Relaxed structures: amorphous Al49La36Ta15 oxide

A learned potential made each cell by melting and quenching, and DFT then relaxed it at 0 K.

A cell of the glass, with its volume free (Al18La14O63Ta6), relaxed in r2SCAN+rVV10:
101
Lattice="11.0145 0 0 0 11.0145 0 0 0 11.0145" pbc="T T T"
O 8.892 7.316 0.007
Ta 8.925 3.522 0.179
Al 10.013 0.316 0.281
Al 6.994 9.711 0.32
O 2.755 10.364 0.309
O 10.584 4.339 0.527
O 5.685 6.397 0.725
Al 3.944 0.549 0.926
O 7.807 5.028 0.891
O 2.355 7.752 0.962
O 2.75 4.346 1.261
Ta 1.282 9.198 1.443
O 2.667 1.735 1.741
O 8.553 2.59 1.779
O 10.68 0.443 1.891
O 7.137 9.092 1.926
La 1.159 5.851 1.993
O 10.96 8.043 2.022
O 5.052 3.587 2.159
O 4.722 0.004 2.404
La 8.802 6.971 2.404
Al 3.362 3.188 2.63
Al 9.578 1.509 2.754
O 2.036 9.833 2.972
O 10.287 5.357 3.232
La 5.147 5.853 3.179
Al 7.689 9.927 3.339
O 8.271 0.55 3.362
La 6.164 1.864 3.377
O 4.237 8.036 3.452
O 10.771 2.499 3.56
Al 4.682 9.744 3.609
O 2.565 4.429 3.82
La 1.589 0.929 3.894
O 7.308 5.968 3.979
O 8.762 8.733 3.984
O 3.782 2.068 4.085
Al 10.235 3.991 4.293
O 6.256 10.131 4.323
O 1.593 7.066 4.413
O 5.72 3.927 4.775
O 8.581 3.56 4.926
Al 3.231 7.99 4.999
Al 7.221 4.695 5.166
O 3.809 9.759 5.224
O 0.267 9.852 5.176
Al 0.534 8.128 5.403
Ta 2.095 5.287 5.496
O 3.803 6.372 5.518
O 0.297 4.366 5.639
Al 8.608 8.16 5.588
O 6.736 1.504 5.816
O 9.762 1.155 5.88
O 10.075 7.266 5.883
O 6.974 7.691 6.01
Al 8.347 2.139 6.059
O 1.901 1.482 6.188
Al 10.135 10.537 6.298
La 4.438 2.6 6.35
O 1.98 8.349 6.506
O 8.691 9.582 6.64
La 6.259 10.175 6.675
O 2.915 4.237 6.863
O 7.101 5.01 6.927
La 2.56 10.564 7.101
O 1.352 6.097 7.164
O 8.729 2.929 7.592
Ta 6.33 6.801 7.57
La 0.146 2.092 7.705
La 10.062 5.627 7.75
O 5.12 8.212 7.887
O 10.915 10.621 7.875
O 4.689 0.557 7.974
Al 1.664 7.615 8.204
O 5.77 2.923 8.349
Al 2.239 4.938 8.446
Al 7.395 3.64 8.497
O 7.951 7.169 8.453
O 7.214 0.053 8.676
O 10.97 7.573 8.714
O 0.606 4.162 8.752
O 2.301 9.144 9.013
O 2.785 6.534 9.129
La 9.336 9.108 9.134
O 1.754 1.045 9.216
O 5.834 5.803 9.197
Ta 5.892 1.15 9.423
O 3.06 3.84 9.528
O 8.369 4.797 9.514
Al 1.676 10.5 9.92
O 7.286 2.576 10.171
La 4.216 8.052 10.283
O 6.637 8.315 10.309
O 10.075 1.911 10.502
Ta 7.333 6.42 10.527
O 4.496 1.792 10.766
La 4.849 4.133 10.814
O 0.213 10.055 10.799
O 5.592 10.691 10.848
La 1.486 2.839 10.859
O 8.556 10.455 11.01

A cell of the glass, with its volume free (Al19La13O63Ta6), relaxed in r2SCAN+rVV10:
101
Lattice="11.0332 0 0 0 11.0332 0 0 0 11.0332" pbc="T T T"
Ta 8.841 2.992 0.209
La 8.236 10.626 0.246
O 2.179 2.031 0.32
O 7.041 2.424 0.275
O 10.363 9.027 0.411
O 4.054 10.092 0.366
O 1.977 8.4 0.709
O 3.007 5.406 1.023
O 0.315 6.255 1.017
O 7.735 6.702 1.129
Al 1.367 4.871 1.2
O 10.157 2.136 1.281
Al 4.708 5.691 1.26
O 4.996 7.414 1.351
O 4.871 1.964 1.5
Al 6.681 8.015 1.635
O 8.513 4.219 1.702
Ta 0.447 8.004 1.746
O 7.786 0.773 2.28
O 7.901 9.282 2.261
Al 8.559 5.84 2.388
O 2.288 10.86 2.378
O 1.054 3.846 2.538
La 3.739 8.977 2.577
La 2.905 2.012 2.712
O 5.305 4.989 2.789
Al 10.772 2.674 2.853
La 6.58 2.81 2.892
O 9.766 7.057 2.917
O 10.692 9.479 2.878
O 1.607 7.849 3.304
Al 9.216 8.673 3.289
O 5.54 10.579 3.29
O 6.443 7.658 3.432
Ta 7.335 10.715 3.839
O 0.651 1.539 3.852
O 7.866 5.45 4.003
O 9.741 3.293 4.087
Ta 5.715 6.169 4.341
O 4.617 1.729 4.488
La 1.146 10.422 4.476
O 3.996 6.898 4.583
O 7.572 1.398 4.739
O 8.715 9.55 4.706
O 3.532 9.833 4.874
Al 9.059 4.58 4.971
La 1.738 6.074 4.957
Al 4.814 0.023 5.074
O 2.421 4.046 5.454
O 5.724 4.534 5.494
O 6.359 10.23 5.608
O 10.478 5.297 5.757
La 0.487 2.73 6.049
O 2.231 1.326 6.244
O 6.26 6.913 6.15
O 8.088 3.881 6.256
Al 7.911 2.109 6.353
La 4.252 2.872 6.452
O 10.507 7.961 6.675
La 4.286 8.399 6.677
Al 6.912 5.209 6.795
O 1.572 9.941 6.837
O 9.531 1.612 6.942
La 7.999 8.76 6.899
O 4.486 0.255 6.965
O 2.258 7.235 7.035
Al 10.074 6.311 7.162
O 6.469 1.867 7.304
O 8.339 6.214 7.425
Al 1.002 8.429 7.416
Al 2.742 0.096 7.497
Al 6.179 0.215 7.949
O 7.963 10.809 8.081
O 5.925 9.359 8.174
O 6.095 4.868 8.301
Al 9.398 0.713 8.443
O 0.695 3.066 8.521
O 0.075 5.851 8.476
O 3.35 9.838 8.842
O 2.386 1.166 8.891
O 3.225 4.546 8.911
O 8.824 8.21 9.209
O 0.86 8.401 9.165
Al 10.888 4.391 9.33
O 10.455 10.62 9.266
Al 4.927 4.382 9.468
O 4.507 7.493 9.502
Ta 2.343 2.864 9.694
Al 10.317 8.919 9.681
O 5.853 0.305 9.833
O 4.464 2.688 9.797
La 2.287 6.663 9.784
O 9.064 1.686 9.864
La 7.451 6.437 9.857
Ta 4.947 9.304 9.924
O 9.278 4.427 10.043
O 1.104 4.304 10.582
La 1.853 10.651 10.806
Al 5.447 1.703 10.897
O 5.568 5.087 10.905
O 6.618 8.897 11.019

A cell of the glass, with its volume free (Al19La14O62Ta5), relaxed in r2SCAN+rVV10:
100
Lattice="11.0284 0 0 0 11.0284 0 0 0 11.0284" pbc="T T T"
La 1.712 9.592 0.05
La 10.188 1.958 0.234
O 5.252 1.794 0.367
La 8.727 5.279 0.416
La 5.573 8.22 0.399
O 7.431 3.201 0.466
Al 5.709 3.526 0.516
O 8.315 0.708 0.653
O 2.878 0.672 0.765
O 10.868 10.659 1.198
O 10.963 5.447 1.331
O 1.61 7.447 1.276
O 1.098 2.864 1.5
O 9.622 7.788 1.555
Al 4.596 0.732 1.738
O 5.044 4.394 1.834
O 4.696 9.945 1.911
Al 2.077 1.56 2.072
O 7.338 9.009 2.148
O 9.663 3.324 2.169
O 5.413 6.934 2.237
Al 0.136 7.295 2.235
O 7.777 5.963 2.547
La 3.301 6.276 2.548
O 6.193 0.75 2.692
Al 8.294 7.652 2.752
Ta 0.282 4.171 2.898
Al 6.13 5.345 2.928
O 3.583 1.616 3.016
Al 6.155 10.025 2.982
Al 10.974 10.537 2.961
O 0.572 8.882 3.244
O 1.301 0.615 3.344
La 8.112 1.856 3.303
O 2.14 4.377 3.329
O 10.964 6.089 3.608
O 6.774 3.741 3.817
O 9.507 10.924 3.827
O 3.03 7.67 4.336
O 8.883 7.71 4.431
O 5.196 5.611 4.508
Al 2.749 0.82 4.591
O 10.761 3.497 4.597
Al 1.636 8.65 4.665
O 6.334 9.786 4.723
La 4.435 3.299 4.846
Al 10.244 6.742 5.066
O 4.472 0.985 5.324
O 2.326 10.211 5.267
O 2.265 2.339 5.438
O 0.496 7.742 5.64
La 7.506 4.835 5.719
La 8.714 9.808 5.724
O 7.446 1.221 5.771
Al 5.866 0.068 5.885
Al 0.696 2.906 5.958
La 4.697 7.474 5.987
O 9.663 5.818 6.467
O 6.908 6.89 6.682
O 10.963 1.581 6.758
O 10.725 9.981 6.848
O 4.681 9.924 6.85
Al 2.911 10.056 6.936
O 5.865 3.815 6.986
O 8.647 3.217 7.347
O 0.558 4.082 7.328
O 2.714 8.366 7.34
O 6.928 10.725 7.47
Al 7.94 1.437 7.587
La 0.187 7.955 7.926
O 2.069 0.07 8.021
O 4.06 6.271 8.028
Ta 0.039 0.338 8.137
Ta 9.928 4.516 8.081
O 8.775 8.457 8.123
Ta 7.5 7.206 8.491
O 9.212 0.65 8.596
O 4.7 0.916 8.615
Al 6.672 3.751 8.554
O 7.81 5.202 8.676
O 5.933 8.237 8.747
Ta 5.47 10.298 8.73
Al 3.386 7.724 8.94
O 7.069 2.095 9.062
O 10.305 6.144 9.167
Al 4.191 5.267 9.451
La 2.94 1.856 9.623
O 1.738 7.636 9.61
O 10.951 9.743 9.582
O 0.728 1.34 9.722
O 2.871 4.156 9.736
O 3.917 9.354 9.672
O 10.105 3.791 9.846
O 5.564 4.271 9.894
O 6.553 10.563 10.301
La 1.258 5.596 10.508
O 3.95 6.652 10.539
O 7.661 7.297 10.501
Al 6.958 1.367 10.744
La 8.961 9.606 10.934

A cell of the glass, with its volume free (Al18La14O63Ta6), relaxed in r2SCAN+rVV10:
101
Lattice="11.0933 0 0 0 11.0933 0 0 0 11.0933" pbc="T T T"
O 1.692 2.192 0.08
Al 5.976 6.269 0.086
O 2.581 5.824 0.174
O 7.595 6.782 0.261
O 10.481 10.951 0.271
O 4.882 7.611 0.482
O 9.711 7.867 0.462
Al 5.69 9.393 0.608
O 2.158 8.416 0.708
O 4.332 2.144 1.014
O 5.738 4.775 0.953
O 6.585 0.006 1.24
La 0.565 6.82 1.441
Al 2.651 1.461 1.498
O 1.671 11.064 1.514
O 10.398 1.853 1.631
La 3.565 4.418 1.739
Al 8.519 7.056 1.733
O 6.874 2.701 1.949
Ta 10.905 10.86 2.186
Ta 5.576 1.316 2.421
O 5.567 9.191 2.428
Al 7.322 10.093 2.61
Al 6.533 4.348 2.727
O 7.587 5.776 2.677
O 7.938 8.415 2.69
O 3.804 0.508 2.763
O 2.144 2.683 2.761
O 9.89 6.493 2.787
O 0.246 9.091 2.764
La 3.037 9.362 2.833
O 9.058 10.714 2.825
O 1.747 5.332 3.097
Al 0.944 3.794 3.557
O 10.295 3.903 3.585
O 5.064 5.086 3.594
O 6.725 0.27 3.747
Al 9.005 5.157 3.771
O 0.243 0.741 3.88
O 5.238 2.386 3.95
La 9.121 1.801 4.067
O 7.717 3.812 4.126
La 6.032 7.377 4.127
O 3.713 7.726 4.352
La 9.47 8.496 4.577
La 3.246 1.516 4.91
O 2.124 10.172 4.905
O 1.423 3.542 5.249
O 8.828 6.186 5.184
O 7.154 9.165 5.234
La 3.157 5.499 5.348
Al 6.454 10.773 5.442
Al 0.642 10.943 5.418
O 4.724 10.938 5.689
O 10.15 10.392 5.861
La 6.544 3.139 6.036
O 7.458 0.904 6.247
O 9.942 2.256 6.318
O 4.21 3.345 6.285
Al 0.503 2.748 6.522
O 1.337 1.069 6.555
La 3.445 9.065 6.629
O 4.599 6.836 6.704
O 9.812 7.612 6.82
O 1.509 6.468 6.9
O 7.427 5.043 7.02
Al 8.898 6.039 6.998
O 1.08 9.252 7.471
Ta 0.32 7.625 7.735
La 9.215 0.378 7.78
O 10.087 4.99 7.996
O 1.282 3.023 8.073
Al 4.239 3.369 8.051
O 5.155 9.696 8.107
Al 1.9 1.296 8.342
O 3.489 4.899 8.386
Al 4.306 6.469 8.373
O 5.903 3.615 8.539
O 3.656 1.828 8.636
Al 6.936 5.198 8.684
O 8.137 6.847 8.656
O 2.684 10.757 8.689
O 3.22 7.603 9.143
O 9.66 9.333 9.081
O 0.393 0.828 9.24
Ta 4.61 11.042 9.186
O 6.24 0.885 9.256
Al 9.51 3.967 9.339
La 1.393 4.984 9.275
O 5.657 6.15 9.446
O 9.251 2.172 9.624
O 0.413 7.232 9.578
O 7.958 4.458 9.901
Ta 8.513 8.137 10.028
La 1.004 9.759 10.104
O 7.05 9.169 10.531
La 6.813 2.559 10.62
O 10.782 3.913 10.593
Ta 10.913 1.903 10.906
Al 3.27 7.438 10.878
O 4.371 10.267 10.898

A cell of the glass, with its volume free (Al19La14O62Ta5), relaxed in r2SCAN+rVV10:
100
Lattice="11.1031 0 0 0 11.1031 0 0 0 11.1031" pbc="T T T"
La 3.713 4.302 0.046
O 10.534 10.662 0.11
O 7.669 7.178 0.273
O 10.239 5.83 0.438
Al 0.847 0.537 0.509
O 2.392 10.811 0.626
O 8.189 9.7 0.658
O 1.889 5.983 0.831
Al 0.493 4.831 0.901
O 4.92 5.854 1.031
O 9.088 1.702 1.118
O 4.693 2.429 1.11
Al 8.621 5.986 1.153
O 0.971 8.458 1.309
La 5.769 8.529 1.365
O 7.478 4.726 1.612
La 6.989 2.413 1.965
Al 1.939 7.2 2.099
O 0.819 1.028 2.178
Al 5.964 5.319 2.304
O 0.308 3.915 2.38
La 10.112 8.794 2.537
O 3.454 7.976 2.608
O 5.073 10.645 2.588
O 9.013 6.641 2.782
Al 1.087 2.497 3.048
La 2.754 10.561 3.029
O 5.978 6.832 3.228
O 7.257 9.159 3.171
O 2.745 2.749 3.395
O 5.647 3.925 3.433
O 0.88 6.663 3.353
O 7.653 0.677 3.544
O 8.767 3.004 3.817
O 3.582 5.49 3.962
Al 3.955 3.761 4.064
La 10.266 5.041 4.178
Ta 6.184 10.507 4.193
Ta 4.306 7.234 4.283
O 9.937 10.494 4.251
Ta 9.329 1.239 4.375
O 1.21 9.175 4.42
O 0.222 2.017 4.617
O 4.585 9.18 4.68
La 7.749 7.566 4.836
O 10.151 7.832 4.884
Al 1.025 7.417 4.955
O 2.8 0.475 5.42
O 5.813 0.882 5.391
La 6.907 3.31 5.631
O 2.841 7.356 5.579
Al 10.692 9.447 5.637
O 5.509 6.629 5.747
O 6.999 9.585 5.681
Al 1.233 1.152 5.839
O 4.245 3.467 5.79
O 0.824 5.731 5.835
O 8.735 1.388 6.072
O 8.778 4.743 6.089
O 0.432 10.828 6.396
La 2.843 9.448 6.647
O 0.676 8.216 6.796
La 3.44 5.368 7.02
O 9.418 9.452 7.025
La 4.124 1.592 7.294
Al 0.572 6.529 7.35
O 7.686 7.245 7.335
O 1.523 1.812 7.444
Al 6.113 6.606 7.439
La 7.294 10.993 7.455
O 6.434 2.234 7.667
O 5.823 4.905 7.716
Al 9.369 4.754 7.781
O 4.845 10.256 7.803
Al 9.164 7.941 7.892
O 10.076 6.408 8.004
O 10.916 3.897 8.108
O 4.811 7.445 8.241
O 1.804 6.328 8.553
La 10.968 10.737 8.619
O 2.956 3.642 8.67
Al 6.619 3.674 8.732
O 8.224 4.211 8.916
Ta 1.182 3.02 8.997
Al 5.254 8.975 8.974
O 1.999 9.709 9.126
O 8.897 0.57 9.215
O 6.984 9.143 9.289
O 9.673 8.477 9.535
O 3.992 0.877 9.737
O 0.85 1.4 10.022
O 5.555 3.245 9.998
Al 3.204 10.463 10.234
La 0.808 7.595 10.278
Al 8.161 8.532 10.431
O 4.456 9.237 10.526
Al 5.2 1.665 10.715
O 1.19 3.844 10.737
Ta 8.659 0.35 11.071
O 6.752 0.877 11.066
